Relaxed structures: amorphous As5Te62Se33

A learned potential made each cell by melting and quenching, and DFT then relaxed it at 0 K.

A cell of the glass, with its volume free (As4Se33Te61), relaxed in r2SCAN+rVV10:
98
Lattice="14.9901 0 0 0 14.9901 0 0 0 14.9901" pbc="T T T"
Te 2.64 12.794 0.391
Te 11.379 5.943 0.684
Se 0.078 12.901 0.719
Se 4.157 7.551 0.939
Se 3.652 3.733 1.033
Te 6.443 1.093 1.144
Te 14.561 8.355 1.177
Te 11.316 2.037 1.354
Se 7.57 5.452 1.447
Se 9.987 10.964 1.921
Se 7.467 8.828 2.233
Se 9.66 14.484 2.231
Se 3.085 14.689 2.182
As 5.955 6.983 2.447
Se 13.5 1.381 2.675
Se 6.735 12.581 2.775
Te 0.721 10.281 2.868
Te 1.277 5.066 3.126
Te 13.385 13.908 3.246
Te 11.725 5.428 3.404
As 9.046 12.523 3.516
Te 8.455 4.301 3.565
Te 5.951 10.371 3.761
Te 14.185 6.693 4.005
Te 1.321 2.449 4.109
Te 1.893 13.577 4.191
Se 10.045 0.715 4.305
Te 12.669 9.944 4.417
Te 4.531 1.921 4.456
Te 2.387 8.444 4.481
Se 7.05 1.18 4.731
Te 6.159 5.478 5.258
Se 10.21 10.042 5.329
Te 4.109 12.42 5.546
Te 11.642 14.054 5.521
Te 9.094 7.74 5.557
Te 13.19 2.244 6.445
Te 3.534 6.09 6.395
Te 2.566 10.338 6.535
Te 11.889 6.064 6.723
Te 1.385 2.11 6.842
Te 7.205 11.525 6.806
Se 4.052 2.211 6.938
Te 13.846 9.588 6.885
Te 7.012 14.845 6.929
Se 0.218 13.513 7.303
Se 6.692 3.983 7.373
Se 13.879 4.503 7.398
Se 6.148 9.397 7.619
Se 9.003 3.691 7.695
Te 9.636 0.107 7.845
Te 13.243 12.049 7.965
Te 8.247 7.902 8.201
Se 3.668 14.062 8.669
Te 3.713 7.392 8.841
Te 12.721 0.87 8.896
Te 10.32 5.611 8.978
Te 1.822 12.405 9.093
Se 7.495 12.637 9.289
Te 10.002 10.561 9.839
Te 11.972 8.598 10.016
Te 2.737 1.036 10.114
Se 12.114 2.828 10.331
Te 0.219 9.322 10.316
Te 6.101 1.983 10.359
Te 5.791 4.676 10.549
Se 5.785 11.619 10.522
Te 2.622 5.409 10.551
Te 9.018 2.146 10.684
Te 14.847 6.27 10.794
Te 2.825 9.734 11.06
Te 11.045 12.926 11.078
Se 6.857 8.166 11.435
Te 14.563 3.311 11.47
Se 9.13 4.354 11.852
As 7.225 10.482 12.098
Se 14.62 14.255 12.4
Te 2.303 14.41 12.391
Te 11.982 7.854 12.739
Se 5.291 14.473 12.673
Se 2.077 3.272 12.79
Te 9.269 0.47 13.032
Te 5.9 4.855 13.374
Te 3.769 6.7 13.436
Te 8.151 7.177 13.454
Te 12.061 12.32 13.517
Se 9.957 9.093 13.585
Se 14.768 9.613 13.841
Se 5.553 10.489 13.844
Te 12.534 2.453 13.906
Te 2.289 9.903 13.876
Te 4.266 1.52 14.47
Se 13.334 4.868 14.496
Se 14.429 0.002 14.617
As 2.058 4.778 14.612
Te 5.927 12.965 14.599
Te 8.327 2.522 14.651
Te 9.516 12.403 14.814

A cell of the glass, with its volume free (As6Se33Te63), relaxed in r2SCAN+rVV10:
102
Lattice="15.3049 0 0 0 15.3049 0 0 0 15.3049" pbc="T T T"
Te 0.295 1.183 0.22
Te 5.184 4.86 0.269
Te 11.155 6.748 0.343
Te 9.663 13.667 0.308
Se 10.304 2.465 0.516
Te 2.311 10.75 0.843
Te 14.936 9.939 0.862
Se 7.336 0.413 1.286
Te 7.994 6.834 1.334
Se 13.778 0.224 1.756
Te 1.036 5.056 1.835
Se 11.595 8.8 1.791
As 9.09 1.682 2.413
As 13.479 2.565 2.373
Te 5.908 8.518 2.407
Se 7.257 3.231 2.73
Se 4.106 0.687 2.902
Te 2.444 14.06 2.975
Te 15.021 11.554 3.187
Te 6.006 12.56 3.225
Te 2.946 9.432 3.282
Te 0.68 2.873 3.4
As 6.33 15.189 3.426
Te 8.769 12.207 3.482
Te 8.369 5.341 3.633
Te 15.212 6.996 3.565
Te 4.221 5.589 4.189
Te 10.922 8.05 4.206
Se 12.109 2.371 4.329
Te 11.685 5.031 4.307
Te 12.639 11.304 4.559
Te 7.215 9.193 4.778
Se 14.056 5.535 5.276
Te 9.231 14.262 5.409
Te 11.979 14.77 5.353
Te 3.812 3.165 5.459
Te 3.508 10.943 5.59
Te 13.12 8.768 5.666
Te 1.795 13.881 5.693
Te 15.172 0.607 5.924
Se 3.035 7.008 5.865
Se 6.808 7.155 6.292
Te 8.607 2.149 6.455
Te 1.122 10.774 6.975
Te 6.132 1.046 7.067
Se 9.476 10.485 7.171
Te 12.845 12.818 7.2
Se 6.143 12.317 7.432
Te 2.265 4.278 7.622
Te 4.843 7.823 7.751
As 7.375 10.457 8.405
As 7.509 4.871 8.47
Te 1.404 8.463 8.507
Te 0.103 0.989 8.671
Se 2.508 1.962 8.695
Se 9.247 3.236 8.714
Se 12.123 6.261 8.752
Te 6.863 14.372 8.846
Te 13.709 4.337 8.9
Se 12.351 14.868 8.857
As 10.517 11.348 9.212
Te 13.538 8.895 9.496
Se 5.72 3.848 9.782
Te 3.063 12.651 9.781
Se 0.57 5.196 9.917
Se 8.433 6.643 9.857
Se 14.385 11.304 10.059
Se 11.099 9.318 10.373
Se 8.367 11.471 10.368
Te 3.181 9.454 10.669
Te 6.961 1.984 11.02
Se 12.794 3.155 11.07
Te 3.845 6.763 11.112
Te 10.283 5.467 11.168
Se 5.126 12.809 11.227
Te 12.278 13.849 11.205
Te 1.357 14.235 11.388
Te 4.56 0.766 11.75
Te 15.292 2.82 11.954
Te 10.735 0.687 12.142
Te 13.513 6.991 12.506
Te 5.474 10.449 12.487
Te 3.205 3.013 12.592
Te 14.562 11.2 12.658
Te 0.366 8.667 12.952
Te 8.65 14.479 13.073
Se 14.618 0.62 13.213
Se 2.332 6.226 13.15
Te 8.705 8.383 13.288
Se 8.952 5.175 13.439
Se 1.796 13.01 13.636
Te 11.675 10.495 13.713
Te 8.573 2.659 13.874
Se 6.313 8.12 14.042
Se 9.172 10.589 14.52
Se 5.567 13.831 14.547
Se 13.405 5.844 14.79
Te 12.203 12.962 14.955
Te 3.134 14.66 15.038
Se 3.453 3.037 15.17
Te 5.647 11.406 15.215
Te 3.52 7.085 15.289

A cell of the glass, with its volume free (As4Se33Te61), relaxed in r2SCAN+rVV10:
98
Lattice="14.9991 0 0 0 14.9991 0 0 0 14.9991" pbc="T T T"
Se 14.552 11.334 0.019
Te 4.554 9.752 0.071
Se 8.543 11.06 0.309
Se 11.84 13.079 0.296
Te 9.812 14.804 0.603
Se 5.562 3.815 0.667
Te 9.455 6.108 0.662
Te 5.698 13.243 0.676
Te 1.387 1.618 0.943
Se 13.668 7.372 1.218
Se 14.334 3.124 1.354
Te 5.512 6.216 1.416
Te 0.978 7.876 1.723
Se 2.859 11.338 2.249
Te 7.64 9.523 2.284
Se 9.628 7.965 2.457
Se 14.971 13.541 2.705
Te 1.772 5.362 2.796
Te 12.462 12.982 2.848
Te 9.096 13.186 2.899
Te 12.747 2.022 2.998
As 0.501 11.227 3.06
Te 2.974 2.2 3.231
Se 7.142 2.498 3.4
Te 8.134 4.844 3.384
Se 3.772 9.539 3.446
Te 5.768 14.083 3.359
Se 11.899 5.612 3.556
Se 4.084 6.041 3.578
Te 3.177 14.661 4.247
Te 11.297 9.98 4.458
As 14.288 2.959 4.87
Te 9.922 14.893 4.923
Se 13.641 5.36 5.059
Te 10.22 4.498 5.195
Se 1.022 11.378 5.432
Te 5.667 2.833 5.54
Te 1.098 8.874 5.676
Te 4.585 10.742 5.782
Se 9.919 8.387 5.854
Te 6.642 6.945 6.039
Te 7.254 9.626 6.031
Se 11.564 11.934 6.052
Te 7.511 14.417 6.319
Te 13.925 14.754 6.644
Se 12.967 2.12 6.734
Te 1.786 4.443 6.706
Se 13.837 8.639 7.008
Se 7.598 3.312 7.138
Te 4.254 7.182 7.696
Te 4.598 14.297 7.747
Se 1.242 14.762 7.675
Te 13.35 11.005 7.858
As 8.191 1.143 8.169
Te 3.514 2.869 8.187
Se 4.899 11.821 8.442
Te 14.869 5.204 8.626
Se 10.355 9.239 8.565
Te 11.562 6 8.711
Te 11.823 13.787 8.927
Te 7.619 12.118 9.13
Te 9 7.113 9.296
Te 10.797 3.41 9.408
Te 6.064 8.886 9.53
Te 5.975 0.797 9.612
Se 14.575 2.954 9.82
Te 4.665 4.949 9.825
Te 2.057 7.69 9.838
Te 1.687 10.408 9.831
Te 0.924 13.782 10.095
Te 8.342 3.972 10.398
Te 9.997 12.702 10.742
Te 13.777 10.298 10.896
Te 10.81 9.982 11.077
Se 7.114 10.687 11.301
Se 1.236 3.112 11.478
Te 13.209 0.005 11.603
Te 4.619 7.562 11.608
Te 4.734 12.813 11.828
Te 2.88 14.992 11.869
Se 5.544 3.492 11.972
Te 11.837 6.932 12.163
Te 3.169 10.723 12.677
Te 10.851 0.956 12.804
Te 11.442 3.766 13.01
Se 0.233 6.359 12.976
Se 8.968 4.102 13.056
Se 0.099 4.029 13.312
Te 6.509 8.516 13.51
Te 13.838 9.297 13.531
Te 1.007 13.112 13.648
Se 9.975 7.848 13.684
As 4.004 3.516 13.801
Se 14.514 0.185 13.969
Te 2.334 7.348 14.074
Se 4.19 1.153 14.337
Te 6.855 0.423 14.471
Te 10.946 10.311 14.816

A cell of the glass, with its volume free (As6Se33Te63), relaxed in r2SCAN+rVV10:
102
Lattice="15.1648 0 0 0 15.1648 0 0 0 15.1648" pbc="T T T"
Te 10.851 1.886 0.131
Se 14.741 8.671 0.115
Te 1.662 10.053 0.091
Te 8.663 10.243 0.166
Se 6.425 3.142 0.371
Te 0.129 5.67 0.376
Te 10.961 4.723 0.545
Se 5.159 11.579 0.516
Te 0.608 2.851 0.554
Te 0.848 14.271 0.658
Te 6.404 8.795 1.002
Te 13.313 13.819 0.969
Se 7.375 6.424 1.304
Te 4.11 5.306 1.927
Te 8.962 13.777 2.308
Se 1.703 12.616 2.359
Te 12.264 1.288 2.491
Te 7.952 2.525 2.608
Se 10.404 8.339 2.626
Te 3.132 9.453 2.595
Te 6.556 0.049 2.73
Te 2.183 3.259 2.905
Te 1.944 7.003 2.906
Te 5.036 12.395 2.956
Se 11.656 11.653 3.176
Te 14.523 8.751 3.391
Se 7.713 6.148 3.655
Se 13.426 6.477 3.684
Te 0.417 0.857 3.791
Se 11.729 3.401 3.912
Se 6.931 11.136 4.126
As 10.076 10.138 4.211
Te 5.756 4.523 4.368
Te 2.682 14.485 4.413
As 11.16 6.968 4.491
As 11.811 13.445 4.817
Te 5.62 8.975 4.919
Se 9.481 13.704 5.542
Te 8.53 1.835 5.617
Te 14.954 12.058 5.645
Te 3.914 6.191 5.774
Se 11.476 8.947 5.831
Te 0.144 9.392 6.036
Te 4.057 1.359 6.099
Te 11.24 2.239 6.124
Te 5.639 14.277 6.199
Te 14.688 1.248 6.399
Te 7.845 4.421 6.715
Te 14.693 5.316 6.721
Se 4.396 10.289 6.778
Se 12.644 12.333 6.806
Te 1.195 3.211 7.412
Te 8.858 10.351 7.8
Te 8.22 7.293 8.05
Te 9.561 13.196 8.046
Te 5.089 4.562 8.07
Se 10.732 6.713 8.138
Te 2.382 7.474 8.163
Se 4.849 13.507 8.55
Te 2.331 13.951 8.666
Te 4.797 8.952 8.895
Se 1.151 11.688 8.928
Se 13.904 6.097 9.026
Se 7.301 1.924 9.088
Te 12.435 14.841 9.138
As 10.323 4.803 9.542
Se 2.973 5.469 9.566
Se 12.687 4.237 9.808
Se 10.742 1.471 9.905
Te 7.098 10.703 9.887
Se 14.689 0.64 9.971
Te 11.214 9.686 10.069
Te 6.583 4.035 10.425
Se 3.517 1.527 10.605
Se 7.278 0.151 10.652
Te 0.178 9.011 10.873
Te 8.605 8.091 11.163
As 1.008 11.473 11.351
Te 10.08 11.904 11.378
Se 5.995 7.311 11.584
As 9.513 0.415 11.705
Se 0.383 3.883 11.686
Se 9.915 5.86 11.719
Te 3.25 14.314 11.652
Se 3.334 11.225 11.983
Te 12.483 13.181 12.022
Te 12.951 8.998 12.249
Te 2.683 3.097 12.414
Se 6.765 12.726 12.416
Te 15.033 0.103 12.451
Se 9.066 2.526 12.774
Te 13.835 2.565 13.165
Te 3.421 8.901 13.311
Te 6.57 1.649 13.463
Te 6.191 5.574 13.515
Te 9.818 8.282 13.889
Te 12.913 5.665 14.041
Te 3.446 5.944 14.205
Te 3.901 0.141 14.277
Te 13.086 11.696 14.309
Te 6.372 13.794 14.568
Se 9.553 14.306 15.124

A cell of the glass, with its volume free (As4Se33Te61), relaxed in r2SCAN+rVV10:
98
Lattice="14.9338 0 0 0 14.9338 0 0 0 14.9338" pbc="T T T"
Te 2.49 12.849 0.155
Te 6.485 4.712 0.376
Te 13.503 1.599 0.663
Te 6.737 12.866 0.851
Se 1.103 1.269 1.049
Te 12.516 13.314 0.955
Te 8.536 9.954 1.15
Se 5.73 2.444 1.175
Te 0.322 9.588 1.243
Te 14.308 5.501 1.374
Te 11.526 10.655 1.429
Te 11.747 7.218 1.562
Te 9.331 5.805 1.693
Te 1.987 4.189 1.847
Se 3.465 6.276 2.081
Se 8.707 13.891 2.115
Te 4.711 14.303 2.19
Te 6.393 8.706 2.562
Te 13.083 3.386 2.749
Te 4.034 10.19 2.84
Te 9.014 2.342 3.391
Te 1.66 0.981 3.588
Te 0.227 8.006 3.68
Te 13.322 13.168 3.654
Te 5.197 2.627 3.766
As 8.495 12.083 3.802
Te 1.136 13.218 3.753
Te 11.376 0.692 3.909
Se 10.626 11.133 4.135
Te 4.813 12.432 4.271
Se 6.34 4.777 4.402
Te 4.423 6.552 4.509
Te 11.874 7.489 4.614
Te 9.227 6.493 4.88
Se 10.085 3.973 5.059
Te 14.608 9.969 5.537
Se 13.971 4.786 5.551
Te 7.599 9.215 5.6
Se 8.846 13.397 5.849
Te 6.715 14.9 5.901
Se 12.116 1.568 6.186
Se 2.356 3.713 6.32
Se 1.751 11.191 6.381
Te 3.387 1.368 6.496
As 0.031 2.815 6.472
Se 5.681 7.97 6.727
Se 13.267 12.993 6.931
Te 8.397 2.422 7.067
Se 11.6 11.346 7.266
Te 11.916 7.555 7.64
Se 3.986 13.437 7.835
Te 14.282 6.127 7.879
As 11.983 14.775 7.932
Te 5.373 11.313 8.083
Te 8.912 9.478 8.16
Te 4.62 4.727 8.368
Te 8.372 5.852 8.48
Se 2.325 10.208 8.497
Se 14.047 3.058 8.723
Te 7.015 0.61 8.773
Se 9.832 3.823 8.836
Te 8.091 12.128 8.77
Se 13.944 0.688 9.125
Te 12.618 10.221 9.4
Te 3.723 2.292 9.568
Se 2.373 6.427 9.619
As 1.156 11.893 9.759
Se 2.838 13.778 9.818
Se 6.417 5.429 10.077
Te 0.123 7.847 10.34
Te 10.11 0.503 10.811
Te 12.893 12.619 10.841
Se 10.009 7.568 11.011
Se 11.509 5.651 11.108
Se 4.865 9.081 11.115
Se 7.613 11.455 11.255
Te 7.793 1.967 11.404
Te 3.704 6.831 11.707
Se 1.73 10.831 11.836
Se 4.721 2.674 11.862
Te 5.719 13.111 11.861
Te 0.915 0.642 12.337
Te 0.844 3.535 12.557
Se 11.589 1.48 12.714
Te 10.987 12.16 12.768
Te 14.781 6.821 12.926
Se 11.914 5.226 13.325
Te 9.502 8.422 13.419
Te 7.163 14.901 13.41
Te 3.379 0.06 13.451
Se 7.112 7.246 13.467
Te 5.536 9.224 13.564
Te 0.29 12.064 13.591
Se 12.118 10.075 13.715
Te 3.14 3.903 13.946
Te 9.401 4.528 14.097
Te 1.859 8.138 14.35
Te 10.145 1.825 14.803

A cell of the glass, with its volume free (As6Se33Te63), relaxed in r2SCAN+rVV10:
102
Lattice="15.162 0 0 0 15.162 0 0 0 15.162" pbc="T T T"
Te 4.606 2.279 0.01
Te 8.819 13.85 0.009
Te 2.508 13.973 0.084
Te 10.105 6.899 0.234
Te 7.749 5.137 0.59
Te 11.863 0.262 0.654
As 2.24 5.891 0.803
Te 12.515 5.661 0.981
Te 3.201 9.862 1.037
Se 2.48 1.15 1.126
Se 11.841 11.727 1.423
Se 0.442 4.362 1.491
Te 9.482 10.828 1.744
Se 5.947 3.196 1.931
Se 6.612 14.989 1.85
Te 14.245 0.758 1.985
Se 6.97 9.062 1.969
Te 15.106 13.315 2.07
As 6.066 12.754 2.329
Te 9.657 2.885 2.571
Se 3.689 5.696 2.74
Se 0.606 7.735 2.956
Te 12.696 8.207 3.088
Te 9.959 8.399 3.226
Te 1.443 10.154 3.156
Se 3.795 12.995 3.205
Se 1.269 3.231 3.361
Te 11.894 4.094 3.662
Te 12.899 12.175 3.719
Te 9.196 14.565 3.744
Te 7.977 4.837 3.775
Te 5.328 9.342 3.901
Te 3.953 0.186 4.277
As 2.385 6.886 4.397
Te 7.384 12.628 4.716
Se 11.442 14.08 4.873
Te 5.683 6.895 5.085
Te 1.035 4.866 5.468
Te 4.702 3.089 5.746
Te 13.074 6.688 5.797
Te 9.757 9.647 5.79
Se 0.337 12.157 6.04
Te 11.539 2.506 6.173
Se 8.282 4.278 6.292
Te 7.099 1.885 6.436
Te 10.414 7.04 6.446
Te 14.652 14.878 6.389
Te 5.427 14.388 6.497
Se 13.986 2.342 6.737
Te 2.724 12.216 6.863
Te 0.463 9.316 7.017
Te 2.579 1.763 7.223
As 6.821 7.409 7.481
Se 13.24 9.644 7.701
Se 6.075 9.67 7.708
Te 9.217 13.108 7.827
Te 0.901 6.68 8.146
Se 13.697 5.811 8.324
Te 10.665 3.906 8.552
Se 5.009 6.395 8.782
Se 9.656 10.552 8.807
Se 1.636 3.341 9.036
Se 6.985 13.192 9.022
Te 4.155 0.339 9.141
Te 14.198 14.304 9.096
Te 5.815 4.069 9.29
Te 11.639 0.027 9.528
Te 2.221 12.633 9.564
Te 8.95 7.891 9.692
As 7.461 10.121 9.692
Te 13.293 11.138 9.895
Se 8.172 1.239 10.281
Te 12.39 2.645 10.289
Te 0.908 10.303 10.593
Te 3.6 9.096 10.783
Se 2.647 2.884 11.154
Te 13.001 8.588 11.217
As 7.468 14.29 11.205
Se 10.14 5.304 11.676
Se 5.164 14.646 11.704
Te 4.606 11.74 11.797
Te 6.733 4.441 11.968
Te 12.804 5.46 12.207
Se 5.968 6.816 12.21
Te 3.225 6.747 12.334
Te 9.499 1.853 12.487
Te 9.4 7.613 12.472
Te 0.642 3.026 12.693
Se 8.557 10.692 12.719
Te 1.32 14.564 12.764
Se 0.436 5.566 13.01
Te 10.214 12.791 13.028
Te 14.136 13.183 13.009
Se 12.469 15.134 13.299
Se 12.931 9.556 13.603
Te 6.333 11.121 13.876
Se 7.855 0.965 14.148
Te 12.393 3.552 14.218
Se 1.744 10.606 14.219
Se 3.71 4.655 14.444
Te 15.051 8.799 14.701
Te 6.354 7.474 15.1
